Relaxed structures from a DFT study of interstitial S at the basal ⟨a⟩ edge dislocation in Co (P63/mmc)

They can include metastable forms and reference structures, such as a clean host or a free molecule. Learned potentials proposed many of the starting structures, and made any amorphous part.

The defect in the dipole's cell (Co744S, net moment 1232.2 μB), relaxed in RPBE with the first 492 atoms held:
745
Lattice="39.1538 0 0 0.0682 24.4975 2.1788 0 0 8.7151" pbc="T T T"
Co 9.427 5.296 0.511
Co 12.111 5.293 0.528
Co 4.012 5.225 0.642
Co 6.728 5.303 0.561
Co 14.832 5.261 0.603
Co 19.924 0.987 0.742
Co 38.115 0.956 0.746
Co 1.569 1.085 0.725
Co 17.309 1.12 0.718
Co 4.181 1.202 0.7
Co 14.694 1.227 0.691
Co 6.795 1.272 0.68
Co 9.428 1.291 0.673
Co 12.07 1.279 0.676
Co 25.227 4.828 0.71
Co 32.853 4.818 0.712
Co 22.678 4.904 0.705
Co 35.397 4.888 0.71
Co 20.113 5.01 0.694
Co 37.952 4.985 0.704
Co 1.378 5.101 0.686
Co 17.511 5.135 0.667
Co 5.88 9.446 0.857
Co 10.704 9.447 0.927
Co 8.297 9.457 0.914
Co 13.114 9.45 0.887
Co 8.098 3.301 1.234
Co 10.758 3.294 1.22
Co 2.815 3.167 1.345
Co 16.056 3.208 1.316
Co 5.452 3.277 1.287
Co 13.414 3.287 1.257
Co 21.295 2.939 1.408
Co 36.756 2.914 1.421
Co 0.197 3.033 1.391
Co 18.688 3.068 1.37
Co 26.546 6.84 1.409
Co 29.05 6.818 1.407
Co 31.555 6.834 1.409
Co 24.046 6.899 1.417
Co 34.058 6.886 1.416
Co 21.556 6.989 1.432
Co 36.555 6.968 1.428
Co 39.034 7.077 1.449
Co 21.711 11.099 1.433
Co 36.426 11.074 1.426
Co 19.091 7.109 1.463
Co 2.326 7.209 1.496
Co 16.668 7.256 1.538
Co 19.27 11.233 1.478
Co 38.873 11.199 1.466
Co 2.159 11.333 1.507
Co 16.831 11.371 1.524
Co 38.774 15.333 1.453
Co 19.377 15.364 1.459
Co 2.073 15.455 1.482
Co 4.541 15.55 1.504
Co 16.923 15.485 1.489
Co 7.018 15.61 1.521
Co 9.498 15.634 1.53
Co 11.977 15.621 1.527
Co 14.454 15.571 1.511
Co 4.726 7.351 1.606
Co 4.603 11.448 1.552
Co 7.053 11.51 1.598
Co 9.497 11.519 1.625
Co 11.937 11.513 1.614
Co 14.385 11.471 1.573
Co 7.105 7.394 1.748
Co 14.284 7.38 1.679
Co 9.499 7.357 1.81
Co 11.901 7.366 1.789
Co 8.084 5.301 2.708
Co 10.768 5.293 2.689
Co 13.466 5.29 2.739
Co 2.685 5.163 2.847
Co 16.184 5.202 2.819
Co 5.364 5.279 2.782
Co 24.104 8.946 2.848
Co 26.58 8.887 2.831
Co 29.059 8.865 2.824
Co 31.539 8.88 2.83
Co 34.017 8.931 2.846
Co 0.264 1.021 2.915
Co 2.875 1.147 2.892
Co 18.617 1.054 2.909
Co 5.487 1.244 2.867
Co 16.001 1.18 2.883
Co 8.109 1.286 2.854
Co 10.75 1.288 2.852
Co 13.384 1.26 2.861
Co 34.124 4.849 2.89
Co 23.953 4.862 2.887
Co 36.673 4.933 2.886
Co 0.084 5.042 2.875
Co 21.398 4.954 2.88
Co 18.818 5.07 2.862
Co 21.639 9.041 2.872
Co 36.488 9.019 2.867
Co 38.945 9.135 2.894
Co 19.189 9.169 2.905
Co 2.234 9.27 2.934
Co 19.297 13.301 2.887
Co 38.848 13.268 2.879
Co 2.138 13.397 2.919
Co 16.854 13.429 2.932
Co 2 17.507 2.923
Co 17 17.535 2.927
Co 4.494 17.596 2.936
Co 14.507 17.618 2.94
Co 6.996 17.656 2.944
Co 9.501 17.681 2.947
Co 12.005 17.668 2.946
Co 1.774 21.559 2.94
Co 17.234 21.588 2.938
Co 4.356 21.657 2.92
Co 6.929 21.723 2.91
Co 12.077 21.736 2.91
Co 14.652 21.68 2.919
Co 9.502 21.751 2.907
Co 16.754 9.315 2.956
Co 4.665 9.403 2.997
Co 14.325 9.43 3.032
Co 4.591 13.5 2.958
Co 14.402 13.522 2.971
Co 7.047 13.562 2.987
Co 9.499 13.581 2.998
Co 11.949 13.57 2.994
Co 9.501 9.449 3.107
Co 7.091 9.462 3.068
Co 11.908 9.45 3.091
Co 6.774 3.299 3.437
Co 9.428 3.297 3.399
Co 12.088 3.293 3.412
Co 1.503 3.099 3.549
Co 17.375 3.14 3.523
Co 4.133 3.23 3.496
Co 14.736 3.26 3.465
Co 22.59 2.884 3.6
Co 35.466 2.864 3.609
Co 19.995 3.001 3.57
Co 38.051 2.971 3.586
Co 27.798 6.824 3.586
Co 30.302 6.821 3.586
Co 22.799 6.94 3.602
Co 25.295 6.865 3.591
Co 32.807 6.855 3.591
Co 35.308 6.923 3.6
Co 20.319 7.046 3.622
Co 37.798 7.02 3.615
Co 1.109 7.141 3.646
Co 22.936 11.042 3.591
Co 35.2 11.022 3.585
Co 37.65 11.134 3.625
Co 20.49 11.164 3.634
Co 0.845 15.397 3.647
Co 3.142 19.59 3.646
Co 15.861 19.616 3.647
Co 5.689 19.667 3.643
Co 8.231 19.712 3.642
Co 10.772 19.718 3.642
Co 13.314 19.685 3.644
Co 0.411 23.512 3.613
Co 18.601 23.545 3.607
Co 3.012 23.633 3.595
Co 5.606 23.722 3.579
Co 13.402 23.739 3.573
Co 15.998 23.662 3.589
Co 8.2 23.768 3.565
Co 10.802 23.773 3.561
Co 17.873 7.18 3.671
Co 3.531 7.281 3.721
Co 0.939 11.266 3.665
Co 18.051 11.304 3.68
Co 3.38 11.396 3.708
Co 15.61 11.429 3.727
Co 18.152 15.428 3.654
Co 3.305 15.506 3.672
Co 15.69 15.533 3.68
Co 5.779 15.585 3.692
Co 8.258 15.627 3.706
Co 10.738 15.632 3.709
Co 13.216 15.601 3.699
Co 0.583 19.487 3.654
Co 18.421 19.517 3.656
Co 15.473 7.331 3.782
Co 5.828 11.487 3.755
Co 8.277 11.519 3.794
Co 10.717 11.517 3.803
Co 13.16 11.499 3.775
Co 5.916 7.396 3.861
Co 13.095 7.382 3.925
Co 8.299 7.373 3.97
Co 10.701 7.354 3.988
Co 6.728 5.302 4.919
Co 9.427 5.296 4.868
Co 12.111 5.294 4.886
Co 14.694 1.227 5.049
Co 6.795 1.272 5.037
Co 9.428 1.291 5.031
Co 12.07 1.279 5.034
Co 1.378 5.101 5.043
Co 17.511 5.135 5.024
Co 4.011 5.226 4.999
Co 14.831 5.261 4.96
Co 25.342 8.911 5.017
Co 27.82 8.871 5.004
Co 30.299 8.868 5.004
Co 32.779 8.901 5.016
Co 22.87 8.989 5.038
Co 35.254 8.971 5.035
Co 20.517 13.23 5.044
Co 37.628 13.2 5.037
Co 19.924 0.987 5.099
Co 38.115 0.956 5.104
Co 1.569 1.085 5.083
Co 17.309 1.12 5.075
Co 4.181 1.202 5.058
Co 25.227 4.828 5.067
Co 32.853 4.818 5.07
Co 22.678 4.904 5.063
Co 35.397 4.888 5.068
Co 20.113 5.01 5.052
Co 37.952 4.985 5.061
Co 20.412 9.102 5.065
Co 37.719 9.074 5.058
Co 1.014 9.201 5.09
Co 17.97 9.241 5.106
Co 3.45 9.34 5.14
Co 0.915 13.334 5.078
Co 18.077 13.368 5.088
Co 3.363 13.453 5.117
Co 15.628 13.481 5.131
Co 0.76 17.452 5.092
Co 18.241 17.482 5.096
Co 3.245 17.555 5.109
Co 5.744 17.63 5.119
Co 13.257 17.647 5.123
Co 15.755 17.58 5.113
Co 8.248 17.673 5.125
Co 10.753 17.679 5.126
Co 0.477 21.499 5.134
Co 18.531 21.53 5.132
Co 3.067 21.612 5.108
Co 15.941 21.639 5.106
Co 5.642 21.695 5.093
Co 8.215 21.742 5.087
Co 10.789 21.749 5.087
Co 13.364 21.713 5.092
Co 5.88 9.446 5.214
Co 15.539 9.382 5.171
Co 13.114 9.45 5.245
Co 5.819 13.536 5.153
Co 8.274 13.576 5.174
Co 10.724 13.579 5.176
Co 13.175 13.552 5.164
Co 10.704 9.447 5.285
Co 8.297 9.457 5.272
Co 5.452 3.278 5.645
Co 8.099 3.301 5.591
Co 10.759 3.294 5.577
Co 13.414 3.287 5.615
Co 0.197 3.033 5.748
Co 18.688 3.068 5.727
Co 2.815 3.167 5.703
Co 16.056 3.208 5.674
Co 6.902 23.75 5.75
Co 9.5 23.775 5.739
Co 12.103 23.761 5.744
Co 21.295 2.939 5.766
Co 36.756 2.914 5.778
Co 26.546 6.84 5.767
Co 29.05 6.818 5.765
Co 31.555 6.834 5.767
Co 24.046 6.899 5.774
Co 34.058 6.886 5.774
Co 21.556 6.989 5.789
Co 36.555 6.968 5.786
Co 19.091 7.109 5.82
Co 39.034 7.077 5.806
Co 21.711 11.099 5.791
Co 36.426 11.074 5.784
Co 19.27 11.233 5.835
Co 38.873 11.199 5.823
Co 38.774 15.333 5.81
Co 19.377 15.364 5.816
Co 2.073 15.455 5.839
Co 16.923 15.485 5.847
Co 1.865 19.542 5.828
Co 4.416 19.633 5.823
Co 17.138 19.57 5.829
Co 6.96 19.694 5.821
Co 9.501 19.72 5.82
Co 12.043 19.706 5.822
Co 14.587 19.655 5.824
Co 1.712 23.575 5.783
Co 17.298 23.608 5.777
Co 4.309 23.683 5.766
Co 14.7 23.706 5.76
Co 2.326 7.209 5.854
Co 16.668 7.256 5.895
Co 2.159 11.333 5.865
Co 4.603 11.448 5.91
Co 16.831 11.371 5.882
Co 14.385 11.471 5.93
Co 4.541 15.55 5.861
Co 7.018 15.61 5.879
Co 9.498 15.634 5.888
Co 11.977 15.621 5.884
Co 14.454 15.571 5.869
Co 4.726 7.352 5.964
Co 14.284 7.38 6.036
Co 7.053 11.51 5.956
Co 9.497 11.519 5.982
Co 11.937 11.513 5.972
Co 7.105 7.393 6.106
Co 11.901 7.366 6.147
Co 9.498 7.357 6.167
Co 10.768 5.293 7.047
Co 5.364 5.28 7.14
Co 8.084 5.301 7.065
Co 13.467 5.29 7.097
Co 2.875 1.147 7.249
Co 5.487 1.244 7.225
Co 16.001 1.18 7.24
Co 8.109 1.286 7.211
Co 10.75 1.288 7.21
Co 13.385 1.26 7.218
Co 34.124 4.849 7.248
Co 23.953 4.862 7.244
Co 36.673 4.933 7.244
Co 0.084 5.042 7.233
Co 21.398 4.954 7.237
Co 18.818 5.07 7.22
Co 2.685 5.163 7.205
Co 16.184 5.202 7.176
Co 24.104 8.946 7.205
Co 26.58 8.887 7.188
Co 29.059 8.865 7.181
Co 31.539 8.88 7.188
Co 34.017 8.931 7.204
Co 21.639 9.041 7.229
Co 36.488 9.019 7.225
Co 19.297 13.3 7.245
Co 38.848 13.268 7.237
Co 0.264 1.021 7.273
Co 18.617 1.054 7.266
Co 38.945 9.135 7.252
Co 19.189 9.169 7.262
Co 2.234 9.27 7.291
Co 16.754 9.314 7.314
Co 2.138 13.397 7.276
Co 16.854 13.429 7.289
Co 4.591 13.5 7.315
Co 14.402 13.522 7.328
Co 7.047 13.562 7.345
Co 2 17.507 7.28
Co 17.001 17.535 7.285
Co 4.494 17.596 7.293
Co 14.507 17.618 7.297
Co 6.996 17.656 7.302
Co 9.501 17.681 7.305
Co 12.005 17.668 7.304
Co 1.774 21.558 7.298
Co 17.234 21.588 7.296
Co 4.356 21.658 7.278
Co 6.929 21.723 7.268
Co 12.077 21.736 7.267
Co 14.652 21.68 7.276
Co 9.502 21.751 7.265
Co 4.665 9.403 7.354
Co 14.325 9.43 7.389
Co 7.091 9.461 7.426
Co 11.908 9.45 7.449
Co 9.499 13.581 7.356
Co 11.949 13.57 7.351
Co 9.501 9.449 7.464
Co 6.773 3.299 7.794
Co 9.428 3.296 7.756
Co 12.088 3.293 7.769
Co 14.736 3.26 7.823
Co 19.995 3.001 7.927
Co 38.051 2.971 7.944
Co 1.503 3.099 7.906
Co 17.375 3.14 7.881
Co 4.133 3.23 7.853
Co 27.798 6.824 7.944
Co 30.302 6.821 7.944
Co 25.295 6.865 7.948
Co 32.807 6.855 7.948
Co 22.936 11.042 7.948
Co 35.2 11.022 7.943
Co 5.605 23.722 7.937
Co 13.402 23.739 7.93
Co 15.998 23.662 7.947
Co 8.2 23.768 7.922
Co 10.802 23.773 7.919
Co 22.59 2.884 7.958
Co 35.466 2.864 7.967
Co 22.799 6.94 7.959
Co 35.308 6.923 7.958
Co 20.319 7.046 7.98
Co 37.798 7.02 7.973
Co 1.109 7.141 8.003
Co 17.873 7.18 8.028
Co 37.65 11.134 7.982
Co 20.49 11.164 7.992
Co 0.939 11.266 8.022
Co 18.051 11.304 8.037
Co 0.845 15.397 8.005
Co 18.152 15.428 8.011
Co 3.305 15.506 8.03
Co 15.69 15.532 8.037
Co 5.779 15.585 8.049
Co 0.583 19.487 8.012
Co 18.421 19.517 8.013
Co 3.142 19.59 8.003
Co 15.861 19.616 8.005
Co 5.689 19.667 8
Co 8.231 19.712 7.999
Co 10.772 19.718 8
Co 13.314 19.685 8.001
Co 0.411 23.512 7.971
Co 18.601 23.545 7.965
Co 3.012 23.633 7.953
Co 3.531 7.281 8.078
Co 15.473 7.33 8.139
Co 3.38 11.396 8.066
Co 15.61 11.429 8.085
Co 5.828 11.487 8.112
Co 13.16 11.5 8.132
Co 8.258 15.627 8.063
Co 10.738 15.632 8.067
Co 13.216 15.601 8.056
Co 5.916 7.397 8.218
Co 8.276 11.519 8.152
Co 10.717 11.517 8.16
Co 8.298 7.372 8.327
Co 10.701 7.354 8.346
Co 13.095 7.382 8.282
Co 25.342 8.911 9.374
Co 27.82 8.871 9.362
Co 30.299 8.868 9.361
Co 32.779 8.901 9.373
Co 22.87 8.989 9.395
Co 35.254 8.971 9.392
Co 20.412 9.102 9.423
Co 37.719 9.074 9.416
Co 1.014 9.201 9.448
Co 20.517 13.23 9.401
Co 37.628 13.2 9.395
Co 0.915 13.334 9.435
Co 18.077 13.368 9.446
Co 0.76 17.452 9.449
Co 5.642 21.695 9.45
Co 8.215 21.742 9.444
Co 10.789 21.749 9.444
Co 13.364 21.713 9.449
Co 17.97 9.241 9.464
Co 3.45 9.34 9.498
Co 15.539 9.382 9.529
Co 3.363 13.453 9.475
Co 5.819 13.536 9.511
Co 15.628 13.481 9.489
Co 8.274 13.576 9.531
Co 10.724 13.579 9.534
Co 13.175 13.551 9.521
Co 18.241 17.482 9.453
Co 3.245 17.555 9.466
Co 5.744 17.63 9.477
Co 13.257 17.647 9.48
Co 15.755 17.58 9.471
Co 8.248 17.673 9.482
Co 10.753 17.679 9.484
Co 0.477 21.499 9.492
Co 18.531 21.53 9.49
Co 3.066 21.612 9.465
Co 15.941 21.639 9.463
Co 1.712 23.575 10.14
Co 17.298 23.608 10.134
Co 4.309 23.683 10.124
Co 6.902 23.75 10.108
Co 14.7 23.706 10.117
Co 9.5 23.776 10.097
Co 12.103 23.761 10.102
Co 1.865 19.542 10.185
Co 4.416 19.632 10.18
Co 17.138 19.57 10.187
Co 6.96 19.694 10.178
Co 9.501 19.72 10.178
Co 12.043 19.706 10.179
Co 14.587 19.655 10.181
Co 27.772 4.775 0.706
Co 30.309 4.772 0.707
Co 27.729 0.688 0.773
Co 30.322 0.683 0.773
Co 25.128 0.769 0.766
Co 32.922 0.756 0.767
Co 22.526 0.873 0.753
Co 35.519 0.851 0.756
Co 29.031 2.72 1.438
Co 23.886 2.839 1.425
Co 26.464 2.758 1.433
Co 31.597 2.751 1.435
Co 34.173 2.823 1.431
Co 26.611 10.929 1.378
Co 29.065 10.9 1.37
Co 31.52 10.922 1.376
Co 24.156 10.993 1.401
Co 33.977 10.977 1.397
Co 24.246 15.109 1.388
Co 33.903 15.092 1.385
Co 21.818 15.232 1.431
Co 36.333 15.206 1.426
S 29.08 19.545 2.264
Co 29.078 17.25 2.596
Co 26.699 16.976 2.683
Co 31.455 16.968 2.681
Co 29.07 12.933 2.759
Co 24.176 13.046 2.813
Co 26.626 12.972 2.784
Co 31.514 12.964 2.783
Co 33.965 13.029 2.81
Co 36.406 13.141 2.844
Co 21.738 13.167 2.849
Co 33.824 17.144 2.798
Co 24.331 17.163 2.801
Co 26.423 0.729 2.942
Co 29.026 0.678 2.95
Co 31.628 0.72 2.943
Co 23.822 0.821 2.934
Co 34.226 0.804 2.937
Co 21.22 0.934 2.924
Co 36.822 0.907 2.928
Co 26.501 4.795 2.886
Co 29.04 4.768 2.884
Co 31.579 4.789 2.887
Co 21.923 17.296 2.867
Co 36.232 17.27 2.864
Co 19.476 17.418 2.904
Co 38.679 17.388 2.901
Co 25.03 21.214 3.018
Co 33.136 21.199 3.019
Co 22.401 21.349 2.97
Co 35.763 21.325 2.971
Co 38.353 21.447 2.952
Co 19.81 21.477 2.951
Co 27.668 21.121 3.107
Co 30.498 21.116 3.107
Co 25.45 15.027 3.543
Co 27.884 15.002 3.485
Co 30.264 14.998 3.485
Co 32.698 15.014 3.541
Co 27.748 2.734 3.616
Co 30.315 2.731 3.617
Co 25.174 2.798 3.608
Co 32.886 2.787 3.613
Co 27.838 10.907 3.551
Co 30.293 10.903 3.551
Co 32.748 10.944 3.564
Co 25.384 10.955 3.567
Co 35.118 15.145 3.586
Co 23.032 15.168 3.59
Co 20.6 15.299 3.625
Co 37.551 15.269 3.62
Co 26.434 23.184 3.639
Co 31.74 23.174 3.641
Co 23.808 23.302 3.63
Co 34.365 23.283 3.633
Co 21.198 23.425 3.62
Co 36.971 23.397 3.626
Co 23.534 19.285 3.692
Co 34.625 19.264 3.692
Co 20.955 19.402 3.665
Co 37.203 19.374 3.665
Co 29.087 23.119 3.659
Co 26.163 19.126 3.766
Co 31.995 19.115 3.767
Co 29.079 19.09 4.323
Co 27.868 17.046 4.799
Co 30.287 17.043 4.798
Co 27.848 12.95 4.946
Co 30.292 12.946 4.945
Co 25.509 17.074 4.925
Co 32.646 17.06 4.922
Co 25.396 12.992 4.98
Co 32.744 12.98 4.978
Co 22.956 13.103 5.01
Co 35.186 13.082 5.006
Co 23.126 17.228 5.02
Co 35.029 17.206 5.017
Co 27.725 0.698 5.129
Co 30.326 0.694 5.13
Co 25.121 0.774 5.117
Co 32.928 0.761 5.119
Co 22.522 0.876 5.108
Co 35.523 0.854 5.111
Co 27.771 4.776 5.064
Co 30.309 4.773 5.064
Co 37.452 17.329 5.065
Co 20.703 17.358 5.068
Co 21.102 21.415 5.136
Co 37.062 21.387 5.137
Co 26.343 21.175 5.23
Co 31.823 21.165 5.231
Co 23.704 21.292 5.165
Co 34.461 21.272 5.166
Co 29.084 21.194 5.407
Co 26.611 10.927 5.737
Co 29.065 10.897 5.727
Co 31.52 10.919 5.736
Co 26.662 14.996 5.689
Co 29.074 14.99 5.662
Co 31.486 14.987 5.687
Co 33.911 15.078 5.747
Co 29.031 2.726 5.798
Co 23.884 2.841 5.783
Co 26.462 2.761 5.792
Co 31.6 2.753 5.795
Co 34.174 2.825 5.79
Co 24.156 10.993 5.759
Co 33.978 10.977 5.756
Co 24.238 15.096 5.75
Co 21.815 15.231 5.789
Co 36.335 15.204 5.784
Co 22.233 19.346 5.849
Co 35.925 19.321 5.849
Co 38.48 19.428 5.836
Co 19.678 19.458 5.837
Co 27.733 23.178 5.824
Co 30.442 23.173 5.825
Co 33.064 23.244 5.812
Co 25.11 23.258 5.81
Co 35.673 23.344 5.806
Co 22.498 23.368 5.802
Co 19.896 23.49 5.791
Co 38.271 23.459 5.797
Co 24.82 19.224 5.867
Co 33.338 19.207 5.867
Co 27.453 19.148 6.037
Co 30.704 19.143 6.038
Co 29.078 17.129 6.914
Co 26.7 17.04 7.032
Co 31.455 17.032 7.03
Co 29.07 12.927 7.115
Co 26.622 12.971 7.143
Co 31.518 12.962 7.142
Co 26.502 4.794 7.245
Co 29.04 4.767 7.243
Co 31.578 4.787 7.246
Co 24.177 13.047 7.174
Co 33.965 13.03 7.172
Co 36.405 13.141 7.202
Co 21.738 13.166 7.207
Co 33.827 17.146 7.157
Co 24.328 17.164 7.16
Co 21.923 17.295 7.228
Co 36.233 17.269 7.224
Co 26.424 0.725 7.303
Co 29.026 0.675 7.306
Co 31.626 0.717 7.304
Co 23.821 0.825 7.292
Co 34.226 0.808 7.295
Co 21.221 0.935 7.282
Co 36.822 0.909 7.286
Co 19.477 17.418 7.262
Co 38.679 17.388 7.258
Co 35.771 21.333 7.325
Co 22.393 21.358 7.324
Co 38.355 21.448 7.308
Co 19.808 21.478 7.306
Co 24.998 21.242 7.361
Co 33.168 21.227 7.361
Co 27.671 21.139 7.468
Co 30.496 21.134 7.469
Co 27.879 14.988 7.839
Co 30.269 14.984 7.838
Co 27.837 10.908 7.911
Co 30.293 10.905 7.91
Co 32.749 10.943 7.922
Co 25.383 10.954 7.925
Co 25.453 15.048 7.9
Co 32.696 15.035 7.897
Co 35.118 15.145 7.945
Co 23.032 15.167 7.949
Co 27.749 2.73 7.974
Co 30.314 2.726 7.976
Co 25.174 2.796 7.967
Co 32.886 2.784 7.972
Co 20.599 15.297 7.983
Co 37.552 15.268 7.978
Co 23.513 19.291 8.036
Co 34.645 19.27 8.036
Co 20.951 19.403 8.019
Co 37.207 19.375 8.018
Co 29.088 23.15 7.983
Co 26.416 23.213 7.99
Co 31.758 23.204 7.992
Co 23.799 23.314 7.988
Co 34.374 23.295 7.991
Co 21.196 23.428 7.978
Co 36.973 23.4 7.983
Co 26.082 19.179 8.058
Co 29.078 19.16 8.095
Co 32.076 19.168 8.058
Co 27.906 17.033 9.117
Co 30.248 17.03 9.115
Co 25.397 12.997 9.335
Co 27.854 12.959 9.305
Co 30.285 12.956 9.304
Co 32.744 12.984 9.333
Co 25.529 17.12 9.284
Co 32.626 17.107 9.282
Co 22.957 13.105 9.369
Co 35.186 13.084 9.365
Co 23.134 17.232 9.378
Co 35.021 17.21 9.375
Co 37.452 17.329 9.421
Co 20.703 17.358 9.425
Co 29.084 21.202 9.547
Co 23.686 21.305 9.52
Co 34.479 21.285 9.52
Co 21.096 21.418 9.493
Co 37.067 21.39 9.493
Co 26.288 21.226 9.56
Co 31.879 21.216 9.561
Co 26.663 14.992 10.033
Co 29.074 15.038 10.039
Co 31.485 14.984 10.031
Co 27.185 19.058 10.174
Co 30.972 19.052 10.174
Co 24.744 19.235 10.242
Co 33.414 19.218 10.242
Co 22.213 19.348 10.208
Co 35.946 19.323 10.208
Co 38.484 19.428 10.194
Co 19.674 19.458 10.196
Co 27.738 23.156 10.179
Co 30.437 23.151 10.18
Co 33.075 23.249 10.181
Co 25.098 23.263 10.178
Co 35.679 23.348 10.168
Co 22.492 23.372 10.164
Co 19.894 23.491 10.15
Co 38.273 23.46 10.156
